Relaxed structures from a DFT study of CH2NH2 adsorbed on Mo(110)

They can include metastable forms and reference structures, such as a clean host or a free molecule. Learned potentials proposed many of the starting structures, and made any amorphous part.

A slab (CH4Mo64N), relaxed in rev-vdW-DF2 with the first 32 atoms held:
70
Lattice="10.9074 0 0 -3.6358 10.2836 0 0 0 22.5" pbc="T T F"
Mo 0 0 6
Mo 2.727 0 6
Mo 5.454 0 6
Mo 8.181 0 6
Mo -0.909 2.571 6
Mo 1.818 2.571 6
Mo 4.545 2.571 6
Mo 7.272 2.571 6
Mo -1.818 5.142 6
Mo 0.909 5.142 6
Mo 3.636 5.142 6
Mo 6.363 5.142 6
Mo -2.727 7.713 6
Mo 0 7.713 6
Mo 2.727 7.713 6
Mo 5.454 7.713 6
Mo 0.909 1.285 8.226
Mo 3.636 1.285 8.226
Mo 6.363 1.285 8.226
Mo 9.089 1.285 8.226
Mo 0 3.856 8.226
Mo 2.727 3.856 8.226
Mo 5.454 3.856 8.226
Mo 8.181 3.856 8.226
Mo -0.909 6.427 8.226
Mo 1.818 6.427 8.226
Mo 4.545 6.427 8.226
Mo 7.272 6.427 8.226
Mo -1.818 8.998 8.226
Mo 0.909 8.998 8.226
Mo 3.636 8.998 8.226
Mo 6.363 8.998 8.226
Mo 2.724 0.001 10.463
Mo 8.18 0 10.466
Mo 10.906 -0.001 10.458
Mo 1.813 2.569 10.461
Mo 4.545 2.571 10.457
Mo 7.273 2.574 10.466
Mo 9.999 2.558 10.457
Mo -1.81 5.135 10.462
Mo 0.901 5.147 10.463
Mo 3.636 5.147 10.461
Mo 6.361 5.145 10.463
Mo -2.719 7.707 10.463
Mo 0.009 7.707 10.462
Mo 2.739 7.716 10.457
Mo 5.454 7.714 10.458
Mo 1.816 10.282 10.466
Mo 0.91 1.308 12.608
Mo 3.643 1.283 12.612
Mo 6.364 1.284 12.601
Mo 9.101 1.289 12.604
Mo 2.785 3.815 12.584
Mo 8.158 3.849 12.585
Mo 0.023 3.856 12.628
Mo 5.458 3.851 12.612
Mo 1.826 6.405 12.628
Mo 4.524 6.418 12.608
Mo 7.241 6.423 12.581
Mo -1.824 9.028 12.581
Mo 0.908 9.022 12.585
Mo 3.636 8.986 12.604
Mo 6.362 8.998 12.598
Mo -0.917 6.433 12.686
C 0.304 5.567 14.412
H 0.242 4.515 14.794
H 1.276 5.972 14.798
N -0.831 6.372 14.89
H -1.547 5.843 15.393
H -0.568 7.225 15.389

A slab (CH4Mo64N), relaxed in rev-vdW-DF2 with the first 32 atoms held:
70
Lattice="10.9074 0 0 -3.6358 10.2836 0 0 0 22.5" pbc="T T F"
Mo 0 0 6
Mo 2.727 0 6
Mo 5.454 0 6
Mo 8.181 0 6
Mo -0.909 2.571 6
Mo 1.818 2.571 6
Mo 4.545 2.571 6
Mo 7.272 2.571 6
Mo -1.818 5.142 6
Mo 0.909 5.142 6
Mo 3.636 5.142 6
Mo 6.363 5.142 6
Mo -2.727 7.713 6
Mo 0 7.713 6
Mo 2.727 7.713 6
Mo 5.454 7.713 6
Mo 0.909 1.285 8.226
Mo 3.636 1.285 8.226
Mo 6.363 1.285 8.226
Mo 9.089 1.285 8.226
Mo 0 3.856 8.226
Mo 2.727 3.856 8.226
Mo 5.454 3.856 8.226
Mo 8.181 3.856 8.226
Mo -0.909 6.427 8.226
Mo 1.818 6.427 8.226
Mo 4.545 6.427 8.226
Mo 7.272 6.427 8.226
Mo -1.818 8.998 8.226
Mo 0.909 8.998 8.226
Mo 3.636 8.998 8.226
Mo 6.363 8.998 8.226
Mo 6.354 5.134 10.447
Mo 0.006 0.005 10.464
Mo 2.726 0.01 10.458
Mo 5.455 -0.001 10.466
Mo 8.182 0 10.454
Mo -0.908 2.574 10.459
Mo 1.818 2.572 10.462
Mo 4.545 2.57 10.467
Mo 7.272 2.571 10.463
Mo 0.905 5.141 10.457
Mo 3.635 5.14 10.46
Mo 9.076 5.145 10.473
Mo -2.723 7.711 10.475
Mo -0.004 7.717 10.47
Mo 2.729 7.712 10.453
Mo 5.46 7.703 10.46
Mo 0.91 1.269 12.602
Mo 3.624 1.286 12.609
Mo 6.362 1.292 12.599
Mo 9.089 1.292 12.606
Mo 5.45 3.847 12.603
Mo 8.187 3.84 12.586
Mo -0.01 3.868 12.6
Mo 2.726 3.854 12.595
Mo 1.815 6.439 12.595
Mo 4.551 6.428 12.592
Mo -0.868 6.452 12.636
Mo 0.946 9.008 12.582
Mo 3.645 8.999 12.608
Mo 6.324 9.039 12.581
Mo 7.232 6.444 12.685
Mo -1.849 8.993 12.652
C -1.823 7.393 14.486
N 7.768 6.776 14.824
H -1.849 8.476 14.797
H -1.013 6.959 15.108
H 7.145 7.4 15.346
H 7.881 5.904 15.35

A slab (CH4Mo64N), relaxed in rev-vdW-DF2 with the first 32 atoms held:
70
Lattice="10.9074 0 0 -3.6358 10.2836 0 0 0 22.5" pbc="T T F"
Mo 0 0 6
Mo 2.727 0 6
Mo 5.454 0 6
Mo 8.181 0 6
Mo -0.909 2.571 6
Mo 1.818 2.571 6
Mo 4.545 2.571 6
Mo 7.272 2.571 6
Mo -1.818 5.142 6
Mo 0.909 5.142 6
Mo 3.636 5.142 6
Mo 6.363 5.142 6
Mo -2.727 7.713 6
Mo 0 7.713 6
Mo 2.727 7.713 6
Mo 5.454 7.713 6
Mo 0.909 1.285 8.226
Mo 3.636 1.285 8.226
Mo 6.363 1.285 8.226
Mo 9.089 1.285 8.226
Mo 0 3.856 8.226
Mo 2.727 3.856 8.226
Mo 5.454 3.856 8.226
Mo 8.181 3.856 8.226
Mo -0.909 6.427 8.226
Mo 1.818 6.427 8.226
Mo 4.545 6.427 8.226
Mo 7.272 6.427 8.226
Mo -1.818 8.998 8.226
Mo 0.909 8.998 8.226
Mo 3.636 8.998 8.226
Mo 6.363 8.998 8.226
Mo 2.736 7.72 10.447
Mo 5.453 0 10.463
Mo 8.18 0.001 10.467
Mo 1.812 2.567 10.464
Mo 4.543 2.571 10.454
Mo 7.27 2.572 10.466
Mo 9.999 2.561 10.458
Mo -1.814 5.138 10.47
Mo 0.905 5.144 10.475
Mo 6.361 5.142 10.454
Mo 3.629 5.152 10.46
Mo -2.723 7.713 10.457
Mo 0.013 7.71 10.472
Mo 5.455 7.715 10.46
Mo -3.636 10.283 10.462
Mo -0.91 10.28 10.459
Mo 0.907 1.302 12.602
Mo 3.636 1.278 12.607
Mo 6.363 1.28 12.599
Mo 9.101 1.285 12.609
Mo 2.766 3.816 12.581
Mo 8.144 3.847 12.582
Mo 5.444 3.856 12.608
Mo -0.95 6.404 12.636
Mo 4.538 6.427 12.592
Mo 7.275 6.416 12.595
Mo -1.808 8.987 12.6
Mo 0.903 9.014 12.587
Mo 3.639 9.007 12.603
Mo 6.364 9 12.595
Mo 0.03 3.862 12.651
Mo 1.857 6.411 12.686
C 0.007 5.463 14.485
H 0.028 4.381 14.797
N 1.327 6.075 14.824
H -0.802 5.904 15.103
H 1.95 5.446 15.34
H 1.217 6.945 15.356
